Relaxed structures from a DFT study of interstitial H near the interface of amorphous HfO2 on amorphous In3GaZn2O8

They can include metastable forms and reference structures, such as a clean host or a free molecule. Learned potentials proposed many of the starting structures, and made any amorphous part.

A periodic cell (Ga10HHf40In30O160Zn20, charge +1), relaxed in HSE06:
261
Lattice="11 0 0 0 11 0 0 0 26.6804" pbc="T T T"
O 4.363 5.783 0.323
In 1.734 9.242 0.278
O 5.096 0.021 0.498
O 3.5 8.287 0.696
Ga 0.837 4.07 0.76
O 10.513 5.383 0.908
In 9.688 1.812 1.005
Zn 5.107 1.886 1.105
O 0.42 7.779 1.123
O 7.045 5.291 1.438
Zn 6.912 7.376 1.442
O 8.864 7.347 1.548
O 7.447 9.683 1.47
In 9.625 9.387 1.801
In 1.938 0.94 1.92
O 0.63 2.578 1.91
In 4.87 9.524 1.949
O 0.713 10.217 1.895
O 1.956 5.069 1.954
In 3.679 6.529 2.105
Zn 7.24 0.393 2.377
O 3.594 2.152 2.428
In 8.917 5.269 2.359
Ga 0.755 6.461 2.413
O 9.252 0.398 2.498
O 6.488 2.284 2.5
Zn 5.973 4.128 2.504
O 9.206 3.207 2.778
O 5.39 7.632 2.754
O 3.128 10.406 2.905
Zn 3.043 3.816 3.27
O 2.139 7.373 3.255
O 4.617 5.045 3.447
O 5.767 10.697 3.558
O 10.504 5.985 3.654
In 1.537 9.261 3.698
Zn 4.21 0.838 3.858
O 10.26 9.093 3.883
Zn 7.8 2.451 3.987
In 0.02 3.344 4.027
O 7.901 5.626 4.238
O 0.657 1.278 4.322
In 9.94 0.108 4.545
O 1.863 4.007 4.746
In 5.758 6.594 4.675
In 9.233 7.388 4.682
O 8.001 0.677 4.939
O 7.275 8.103 4.858
In 6.62 9.933 5.341
O 3.457 1.308 5.509
O 9.799 3.677 5.643
O 7.065 3.101 5.682
O 3.82 6.913 5.672
O 1.833 9.302 5.743
Ga 8.088 4.661 5.861
In 2.598 5.263 6.226
In 1.519 1.096 6.269
O 4.728 9.707 6.327
O 6.319 5.523 6.353
O 10.637 0.009 6.54
Ga 3.337 8.471 6.52
O 9.892 7.913 6.558
Ga 4.247 0.403 6.922
Zn 5.505 3.599 6.883
In 7.612 1.429 6.958
Zn 0.311 9.152 6.991
O 7.431 10.365 7.21
O 5.556 1.576 7.399
O 3.833 4.267 7.497
O 8.814 5.303 7.456
O 1.012 5.5 7.482
In 10.57 3.96 7.671
O 2.725 0.272 7.916
O 0.841 2.236 7.921
Ga 9.145 7.034 7.949
O 9.071 2.305 8.069
Zn 6.359 6.055 8.176
O 2.8 8.105 8.246
In 10.289 0.568 8.573
O 7.533 7.551 8.741
O 6.329 4.085 8.808
O 0.467 9.757 8.872
Zn 1.466 6.709 8.979
In 7.027 9.656 9.093
O 10.408 7.013 9.294
Zn 5.417 1.324 9.418
Zn 2.123 1.926 9.363
In 4.299 4.465 9.547
In 2.601 9.776 9.534
O 5.013 10.389 9.574
O 7.285 1.253 9.722
In 8.014 3.356 9.746
O 9.028 10.037 9.739
O 10.027 4.231 9.791
O 5.259 6.42 9.831
O 3.978 2.455 9.888
O 2.652 5.651 10.252
Ga 10.494 8.794 10.264
O 10.416 1.194 10.52
O 2.31 0.442 10.743
O 1.327 8.033 10.716
Ga 9.79 5.899 10.78
In 6.994 7.048 10.987
In 3.764 7.181 11.13
In 8.513 0.581 11.248
O 1.641 2.958 11.19
O 7.999 5.264 11.163
O 6.636 9.066 11.165
O 9.154 7.656 11.326
Ga 5.156 10.128 11.531
In 10.601 3.026 11.574
O 3.569 9.145 11.551
Zn 0.748 0.379 11.842
O 8.506 2.702 11.765
In 3.552 1.916 11.922
O 4.034 4.062 12.113
In 2.024 4.78 12.107
O 10.791 9.683 12.085
O 5.416 0.878 12.224
O 10.867 5.23 12.168
O 5.393 6.747 12.547
In 1.311 8.323 12.788
Zn 8.031 4.206 12.896
O 8.053 10.702 13.025
In 9.107 8.796 13.079
O 10.822 1.517 13.154
O 2.584 6.595 13.181
Ga 4.968 5.093 13.269
O 2.612 1.009 13.566
O 5.2 9.863 13.695
O 6.383 4.092 13.806
O 10.689 7.496 13.86
O 1.227 3.939 13.956
Zn 5.863 8.051 13.978
O 7.721 7.75 14.105
Hf 6.355 0.422 14.203
Zn 3.368 10.373 14.331
O 9.184 4.604 14.407
Hf 10.964 5.587 14.364
Zn 9.78 0.739 14.685
Hf 1.185 2.04 14.672
O 2.22 8.776 14.665
O 4.31 5.302 15.008
O 5.197 1.927 15.104
Hf 3.129 6.996 15.337
O 8.069 0.461 15.382
O 0.482 10.957 15.392
Zn 8.277 6.721 15.573
O 10.437 2.444 15.66
O 4.883 7.985 15.677
Hf 5.804 3.901 15.772
O 1.48 5.921 15.82
O 2.463 2.382 16.223
O 10.001 5.961 16.244
O 5.878 10.79 16.218
O 3.117 10.724 16.297
O 7.47 2.812 16.385
Hf 9.241 3.868 16.407
O 6.933 5.456 16.391
Hf 1.364 9.743 16.655
Hf 4.335 1.218 16.851
O 7.625 7.942 17.072
Hf 5.8 8.939 17.204
Hf 7.757 0.918 17.304
O 2.481 7.829 17.278
O 4.659 3.399 17.361
O 10.79 8.302 17.381
O 0.133 4.124 17.58
Hf 0.641 6.431 17.631
O 9.441 10.691 17.668
Hf 2.006 3.321 17.894
O 9.22 2.085 18.245
O 8.636 4.668 18.191
Hf 9.029 8.812 18.338
O 5.936 1.289 18.363
Hf 7.072 6.019 18.353
O 5.298 7.392 18.435
O 4.48 9.904 18.534
O 1.258 10.685 18.471
O 7.203 10.025 18.55
O 3.334 1.897 18.677
O 2.175 5.18 18.713
O 0.857 2.149 19.113
Hf 10.443 0.58 19.221
Hf 10.06 3.694 19.393
O 5.993 4.799 19.366
Hf 3.605 8.152 19.376
Hf 5.211 3.005 19.462
O 10.694 5.888 19.499
O 8.347 7.191 19.495
O 1.502 7.723 19.765
Hf 2.436 0.668 20.045
O 9.998 9.482 20.004
Hf 5.879 10.709 20.039
O 6.735 2.423 20.641
Hf 1.538 5.776 20.63
O 3.628 6.566 20.65
O 4.447 1.034 20.722
O 9.76 1.978 20.701
O 8.691 4.539 20.663
O 2.691 9.733 20.742
O 5.053 9.036 20.903
O 0.585 0.205 20.992
O 0.445 4.003 21.043
O 4.205 3.695 21.135
Hf 9.327 6.358 21.116
Hf 0.695 9.082 21.191
O 7.281 10.639 21.431
O 2.22 1.924 21.706
O 0.127 6.978 21.89
Hf 7.604 3.52 21.96
Hf 0.224 2.157 22.092
O 8.06 7.593 22.104
Hf 4.398 5.5 22.206
O 6.42 5.157 22.41
O 2.281 5.614 22.538
Hf 3.996 2.114 22.575
Hf 3.908 9.146 22.589
Hf 8.209 9.508 22.672
O 1.972 8.571 22.828
O 10.229 9.385 22.802
O 8.882 5.313 23.035
O 4.235 0.057 23.102
O 8.923 2.574 23.278
O 4.787 7.363 23.253
O 6.158 2.53 23.412
O 0.563 0.687 23.71
O 4.121 4.032 23.657
O 0.418 3.265 23.822
H 5.727 3.312 23.82
Hf 7.297 6.561 23.797
Hf 1.371 6.865 23.811
O 7.279 8.625 24.269
O 8.641 10.88 24.261
O 3.162 1.81 24.511
Hf 9.732 4.248 24.581
Hf 10.537 10.225 24.693
Hf 7.639 1.661 24.75
O 3.813 9.229 24.831
O 6.181 0.235 24.921
O 10.974 5.911 24.914
O 5.795 5.821 25.007
O 2.839 6.312 25.039
Hf 4.154 0.148 25.25
Hf 1.154 1.899 25.249
O 0.617 8.498 25.25
O 8.479 6.211 25.439
O 8.025 3.527 25.459
Hf 3.819 4.373 25.624
Hf 4.523 7.409 25.579
Hf 7.305 9.88 26.087
O 10.872 0.552 26.194
O 10.583 3.109 26.213
O 9.307 9.138 26.212
O 2.153 3.509 26.268
Zn 6.741 4.671 26.332
O 5.243 3.183 26.367
Hf 10.055 7.113 26.371
O 2.414 0.295 26.497
O 8.021 0.972 26.628
O 6.072 8.296 26.569

A periodic cell (Ga10HHf40In30O160Zn20, charge +1), relaxed in HSE06:
261
Lattice="11 0 0 0 11 0 0 0 26.6804" pbc="T T T"
O 4.35 5.76 0.325
In 1.719 9.231 0.263
O 5.043 0.017 0.52
O 3.488 8.281 0.704
Ga 0.801 4.069 0.753
O 10.477 5.381 0.898
In 9.636 1.818 0.958
O 0.419 7.76 1.097
Zn 5.057 1.831 1.18
O 7.033 5.322 1.436
Zn 6.915 7.448 1.466
O 7.428 9.682 1.464
O 8.862 7.366 1.564
In 9.615 9.402 1.791
In 1.885 0.933 1.938
O 0.596 2.579 1.902
O 1.931 5.067 1.944
O 0.694 10.196 1.888
In 4.83 9.53 1.97
In 3.665 6.527 2.103
Zn 7.229 0.394 2.369
O 3.552 2.153 2.435
In 8.904 5.28 2.366
Ga 0.739 6.462 2.406
O 9.237 0.411 2.484
O 6.469 2.308 2.473
Zn 5.981 4.159 2.503
O 9.179 3.213 2.768
O 5.37 7.641 2.757
O 3.094 10.412 2.925
Zn 3.021 3.829 3.267
O 2.124 7.371 3.251
O 4.602 5.048 3.441
O 5.744 10.721 3.552
O 10.489 5.996 3.652
In 1.508 9.251 3.705
Zn 4.169 0.833 3.882
O 10.242 9.102 3.881
Zn 7.782 2.456 3.978
In 0.002 3.334 4.015
O 7.881 5.63 4.237
O 0.654 1.266 4.306
In 9.922 0.115 4.538
O 1.841 4.012 4.74
In 5.74 6.601 4.681
In 9.214 7.396 4.678
O 7.256 8.115 4.84
O 7.983 0.682 4.927
In 6.603 9.943 5.337
O 3.442 1.321 5.53
O 9.784 3.667 5.632
O 7.048 3.102 5.674
O 3.803 6.916 5.667
O 1.815 9.305 5.746
Ga 8.075 4.66 5.857
In 2.584 5.261 6.226
In 1.503 1.082 6.271
O 4.709 9.713 6.316
O 6.309 5.527 6.352
O 10.617 0.011 6.534
Ga 3.321 8.473 6.521
O 9.875 7.912 6.554
Ga 4.236 0.404 6.939
Zn 5.494 3.597 6.887
In 7.602 1.432 6.956
Zn 0.291 9.151 6.992
O 7.42 10.367 7.203
O 5.548 1.576 7.401
O 8.809 5.297 7.448
O 3.825 4.273 7.497
O 0.999 5.497 7.479
In 10.56 3.954 7.667
O 2.709 0.26 7.921
O 0.831 2.229 7.919
Ga 9.138 7.027 7.948
O 9.064 2.305 8.063
Zn 6.347 6.051 8.178
O 2.789 8.101 8.244
In 10.276 0.566 8.576
O 7.526 7.546 8.736
O 6.323 4.081 8.806
O 0.453 9.755 8.869
Zn 1.457 6.704 8.98
In 7.02 9.65 9.088
O 10.401 7.008 9.291
Zn 5.416 1.324 9.426
Zn 2.111 1.92 9.366
In 2.586 9.767 9.541
In 4.291 4.461 9.551
O 5.013 10.389 9.565
O 7.285 1.259 9.719
In 8.009 3.358 9.75
O 9.019 10.036 9.737
O 10.023 4.226 9.789
O 5.254 6.413 9.831
O 3.97 2.45 9.882
O 2.644 5.65 10.251
Ga 10.485 8.79 10.266
O 10.411 1.189 10.523
O 2.302 0.437 10.745
O 1.313 8.033 10.715
Ga 9.789 5.894 10.781
In 6.991 7.043 10.988
In 3.763 7.173 11.136
In 8.505 0.58 11.249
O 1.637 2.956 11.187
O 7.998 5.26 11.162
O 6.628 9.058 11.156
O 9.152 7.653 11.325
O 3.563 9.14 11.537
Ga 5.152 10.123 11.529
In 10.599 3.021 11.578
O 8.504 2.7 11.768
Zn 0.743 0.375 11.851
In 3.55 1.912 11.92
O 4.033 4.061 12.104
In 2.02 4.776 12.108
O 10.787 9.68 12.091
O 5.414 0.875 12.213
O 10.863 5.222 12.17
O 5.394 6.741 12.544
In 1.306 8.315 12.791
Zn 8.04 4.206 12.904
O 8.042 10.692 13.017
In 9.106 8.792 13.081
O 10.825 1.517 13.16
O 2.588 6.592 13.175
Ga 4.967 5.087 13.267
O 2.616 1.008 13.566
O 5.196 9.857 13.676
O 6.384 4.085 13.796
O 10.685 7.484 13.864
O 1.234 3.939 13.958
Zn 5.863 8.048 13.971
O 7.721 7.74 14.099
Hf 6.358 0.413 14.2
Zn 3.369 10.368 14.329
O 9.182 4.606 14.42
Hf 10.964 5.577 14.375
Zn 9.79 0.746 14.698
Hf 1.194 2.038 14.682
O 2.223 8.767 14.664
O 4.316 5.298 15.006
O 5.206 1.923 15.096
Hf 3.134 6.991 15.34
O 8.077 0.451 15.379
O 0.495 10.965 15.398
Zn 8.284 6.71 15.563
O 10.445 2.455 15.662
O 4.889 7.978 15.668
Hf 5.82 3.892 15.765
O 1.481 5.923 15.828
O 2.466 2.378 16.234
O 5.877 10.775 16.195
O 10.003 5.949 16.262
O 3.125 10.72 16.29
O 7.482 2.802 16.385
Hf 9.247 3.867 16.435
O 6.956 5.44 16.387
Hf 1.373 9.743 16.662
Hf 4.346 1.213 16.846
O 7.638 7.934 17.063
Hf 5.813 8.934 17.192
Hf 7.78 0.912 17.304
O 4.675 3.391 17.347
O 2.503 7.829 17.286
O 10.802 8.293 17.379
O 0.135 4.117 17.606
Hf 0.64 6.418 17.643
O 9.468 10.684 17.661
Hf 2.012 3.316 17.909
O 9.245 2.077 18.24
O 8.627 4.649 18.228
O 5.95 1.275 18.339
Hf 7.073 6.02 18.346
Hf 9.04 8.808 18.331
O 5.305 7.389 18.422
O 4.496 9.895 18.524
O 7.221 10.02 18.523
O 1.29 10.671 18.475
O 3.366 1.898 18.684
O 2.181 5.183 18.717
O 0.899 2.134 19.126
Hf 10.484 0.567 19.217
O 5.976 4.814 19.347
Hf 3.603 8.144 19.348
Hf 5.239 2.999 19.443
Hf 10.047 3.672 19.428
O 10.684 5.877 19.515
O 8.351 7.185 19.49
O 1.49 7.718 19.751
O 10.007 9.492 19.999
Hf 5.901 10.697 20.024
Hf 2.497 0.677 20.078
O 6.801 2.453 20.559
Hf 1.529 5.779 20.629
O 4.513 1.035 20.73
O 9.833 1.937 20.695
O 8.72 4.494 20.745
O 3.619 6.577 20.652
O 2.724 9.71 20.725
O 5.087 9.032 20.902
O 0.641 0.189 20.996
O 0.489 3.991 21.037
Hf 9.304 6.339 21.12
O 4.283 3.687 21.155
Hf 0.709 9.086 21.17
O 7.327 10.657 21.386
O 2.304 1.917 21.724
O 0.106 6.972 21.896
Hf 7.481 3.51 22.012
Hf 0.315 2.15 22.066
O 8.041 7.608 22.08
Hf 4.386 5.493 22.198
O 6.398 5.226 22.377
O 2.263 5.647 22.541
Hf 4.15 2.135 22.637
Hf 3.914 9.135 22.562
Hf 8.226 9.519 22.634
O 1.964 8.574 22.809
O 10.243 9.386 22.79
O 4.228 0.023 23.113
O 8.837 5.363 23.086
O 8.934 2.613 23.25
O 6.196 2.391 23.338
O 4.807 7.374 23.267
O 4.036 4.058 23.648
O 0.6 0.677 23.714
O 0.438 3.251 23.816
Hf 7.245 6.608 23.763
Hf 1.316 6.894 23.779
O 7.277 8.664 24.241
O 8.642 10.886 24.226
Hf 9.732 4.209 24.532
Hf 7.626 1.671 24.633
O 3.217 1.805 24.552
Hf 10.535 10.234 24.676
O 3.745 9.195 24.834
O 10.921 5.922 24.891
O 6.147 0.239 24.954
O 5.75 5.823 24.997
O 2.799 6.328 25.045
O 0.601 8.5 25.235
Hf 4.126 0.099 25.251
Hf 1.169 1.887 25.251
O 8.011 3.513 25.446
H 5.42 2.693 25.506
O 8.389 6.266 25.487
Hf 3.703 4.496 25.551
Hf 4.519 7.434 25.59
Hf 7.312 9.908 26.068
O 10.858 0.561 26.183
O 10.577 3.111 26.196
O 9.307 9.151 26.208
O 5.184 3.136 26.331
O 2.132 3.534 26.258
Zn 6.932 4.896 26.265
Hf 10.03 7.115 26.361
O 2.386 0.286 26.503
O 6.067 8.309 26.547
O 7.988 0.966 26.592

A periodic cell (Ga10HHf40In30O160Zn20, charge -1), relaxed in HSE06:
261
Lattice="11 0 0 0 11 0 0 0 26.6804" pbc="T T T"
O 5.189 3.525 0.215
O 4.272 5.935 0.322
In 1.746 9.301 0.256
O 5.281 10.899 0.39
Zn 6.031 1.757 0.518
O 3.508 8.373 0.723
Ga 0.818 4.09 0.769
In 9.658 1.799 0.946
O 10.511 5.413 0.937
O 0.418 7.814 1.11
O 6.999 5.304 1.496
Zn 6.898 7.363 1.483
O 7.443 9.665 1.545
O 8.864 7.346 1.559
In 9.652 9.389 1.789
In 2.022 1.012 1.867
O 0.605 2.583 1.888
O 0.75 10.272 1.896
O 1.928 5.096 1.981
In 4.896 9.57 1.962
Zn 5.619 3.977 2.122
In 3.653 6.589 2.143
O 6.528 2.196 2.414
In 8.867 5.272 2.366
Ga 0.723 6.487 2.406
O 9.28 0.407 2.46
O 3.543 2.239 2.543
Zn 7.273 0.314 2.57
O 9.204 3.226 2.78
O 5.377 7.67 2.789
O 3.167 10.453 2.891
Zn 2.986 3.87 3.32
O 2.098 7.406 3.275
O 4.608 5.057 3.401
O 5.733 10.683 3.65
O 10.487 5.991 3.657
In 1.57 9.325 3.67
Zn 4.245 0.951 3.81
Zn 7.719 2.535 3.904
O 10.264 9.118 3.883
In 10.995 3.375 4.01
O 7.921 5.646 4.279
O 0.628 1.333 4.355
In 9.945 0.138 4.518
In 5.78 6.513 4.62
In 9.238 7.407 4.671
O 1.809 4.032 4.808
O 7.991 0.672 4.881
O 7.268 8.07 4.909
In 6.597 9.888 5.38
O 3.456 1.287 5.516
O 7.059 3.1 5.651
O 9.795 3.695 5.666
O 3.824 6.895 5.678
O 1.846 9.312 5.732
Ga 8.092 4.658 5.868
In 1.516 1.137 6.262
In 2.587 5.28 6.251
O 6.295 5.489 6.357
O 4.735 9.684 6.411
O 10.632 0.017 6.536
Ga 3.334 8.456 6.51
O 9.903 7.911 6.559
Ga 4.239 0.399 6.92
In 7.623 1.432 6.882
Zn 5.496 3.591 6.871
Zn 0.316 9.167 6.966
O 7.459 10.376 7.211
O 5.569 1.565 7.39
O 3.817 4.241 7.503
O 8.785 5.305 7.483
O 1.004 5.501 7.515
In 10.559 3.962 7.673
O 2.721 0.294 7.934
O 0.824 2.239 7.934
Ga 9.133 7.042 7.94
O 9.044 2.291 8.063
Zn 6.366 6.046 8.168
O 2.788 8.099 8.241
In 10.275 0.562 8.564
O 7.519 7.562 8.733
O 6.323 4.069 8.815
O 0.462 9.754 8.865
Zn 1.456 6.717 8.991
In 7.021 9.674 9.093
O 10.384 7.009 9.296
Zn 5.421 1.323 9.402
Zn 2.125 1.912 9.355
In 4.299 4.455 9.541
In 2.604 9.776 9.52
O 5.01 10.392 9.581
In 8.006 3.33 9.746
O 9.025 10.029 9.745
O 7.278 1.232 9.761
O 10.013 4.214 9.793
O 5.261 6.411 9.828
O 3.98 2.445 9.891
O 2.655 5.641 10.247
Ga 10.485 8.788 10.253
O 10.409 1.188 10.515
O 2.307 0.43 10.748
O 1.308 8.018 10.703
Ga 9.774 5.886 10.773
In 6.991 7.049 10.982
In 3.767 7.166 11.133
O 1.637 2.947 11.18
O 7.986 5.255 11.164
O 6.637 9.068 11.163
In 8.52 0.566 11.27
O 9.139 7.645 11.329
O 3.562 9.133 11.523
Ga 5.152 10.12 11.542
In 10.599 3.015 11.581
Zn 0.742 0.368 11.836
O 8.505 2.694 11.774
In 3.552 1.906 11.921
O 4.036 4.053 12.112
In 2.022 4.765 12.097
O 10.781 9.673 12.073
O 5.412 0.875 12.236
O 10.862 5.221 12.154
O 5.396 6.745 12.549
In 1.306 8.311 12.767
Zn 8.027 4.2 12.903
O 2.583 6.579 13.147
In 9.107 8.78 13.081
O 8.063 10.69 13.05
O 10.812 1.494 13.15
Ga 4.96 5.092 13.272
O 2.616 1.002 13.564
O 5.197 9.845 13.664
O 6.382 4.104 13.815
O 10.689 7.481 13.845
O 1.214 3.91 13.93
Zn 5.857 8.04 13.999
O 7.718 7.741 14.111
Hf 6.346 0.415 14.218
Zn 3.369 10.362 14.328
O 9.193 4.576 14.406
Hf 10.961 5.567 14.351
O 2.233 8.771 14.606
Zn 9.776 0.719 14.703
Hf 1.179 2.016 14.675
O 4.304 5.309 15.003
O 5.211 1.938 15.106
Hf 3.108 7.007 15.327
O 8.055 0.494 15.401
O 0.48 10.938 15.384
Zn 8.282 6.741 15.597
O 10.441 2.434 15.659
O 4.872 7.979 15.693
Hf 5.806 3.923 15.788
O 1.478 5.884 15.786
O 2.456 2.37 16.213
O 10.003 5.964 16.225
O 5.839 10.757 16.168
O 3.112 10.707 16.288
O 7.473 2.848 16.401
Hf 9.263 3.869 16.428
O 6.921 5.488 16.395
Hf 1.362 9.739 16.691
Hf 4.322 1.216 16.837
O 7.631 7.971 17.075
O 2.404 7.83 17.184
Hf 5.796 8.953 17.217
Hf 7.779 0.961 17.328
O 4.614 3.428 17.34
O 10.771 8.306 17.385
O 0.153 4.143 17.571
Hf 0.646 6.434 17.61
O 9.46 10.723 17.675
Hf 2.037 3.345 17.885
O 9.256 2.127 18.218
O 8.658 4.704 18.192
O 5.916 1.296 18.287
Hf 7.09 6.043 18.361
Hf 9.035 8.844 18.359
O 5.316 7.419 18.466
O 4.503 9.923 18.55
O 7.214 10.068 18.536
O 1.284 10.702 18.472
O 3.35 1.902 18.664
O 2.195 5.208 18.698
O 0.897 2.179 19.103
Hf 10.491 0.608 19.22
O 5.999 4.806 19.317
Hf 5.218 3.01 19.441
Hf 10.078 3.727 19.416
O 10.72 5.925 19.488
O 8.361 7.217 19.497
Hf 3.692 8.197 19.507
O 1.58 7.772 19.781
O 10.043 9.515 19.991
Hf 2.489 0.723 20.101
Hf 5.913 10.758 20.056
O 6.849 2.412 20.412
Hf 1.565 5.815 20.629
O 4.506 1.09 20.71
O 9.824 1.993 20.678
O 8.715 4.547 20.694
O 3.672 6.567 20.695
O 2.722 9.786 20.788
O 5.066 9.077 20.936
O 0.624 0.234 20.999
O 0.48 4.036 21.026
Hf 9.325 6.373 21.143
O 4.318 3.737 21.168
Hf 0.724 9.111 21.202
O 7.32 10.624 21.421
O 2.28 1.989 21.702
Hf 7.494 3.473 21.915
O 0.14 7.005 21.867
Hf 0.291 2.189 22.082
O 8.03 7.608 22.084
Hf 4.416 5.525 22.303
O 6.435 5.191 22.392
O 2.268 5.626 22.536
Hf 4.122 2.211 22.661
Hf 3.902 9.2 22.662
Hf 8.224 9.509 22.713
O 1.983 8.572 22.835
O 10.245 9.392 22.788
O 4.175 0.119 23.107
O 6.189 2.291 23.067
O 8.914 5.393 23.058
O 8.876 2.639 23.215
O 4.838 7.427 23.275
O 0.618 0.701 23.712
O 4.109 4.071 23.713
O 0.392 3.266 23.823
Hf 7.316 6.542 23.81
Hf 1.35 6.864 23.824
O 8.708 10.926 24.225
O 7.503 8.517 24.35
Hf 7.44 1.61 24.536
O 3.185 1.882 24.559
Hf 9.648 4.203 24.573
Hf 10.557 10.263 24.684
O 6.258 10.83 24.668
O 3.796 9.275 24.842
O 10.943 5.917 24.914
O 5.768 5.838 25.012
O 2.85 6.332 25.004
Hf 4.266 0.226 25.235
Hf 1.189 1.942 25.244
O 0.622 8.513 25.241
H 5.624 1.855 25.407
O 7.905 3.451 25.384
O 8.465 6.079 25.514
Hf 4.513 7.469 25.594
Hf 3.857 4.431 25.689
Hf 7.301 9.836 26.112
O 10.895 0.584 26.194
O 10.538 3.14 26.214
O 2.127 3.593 26.248
Zn 6.85 4.787 26.323
O 9.344 9.168 26.259
Hf 10.048 7.107 26.375
O 2.475 0.329 26.495
O 7.883 0.987 26.573
O 6.117 8.23 26.566
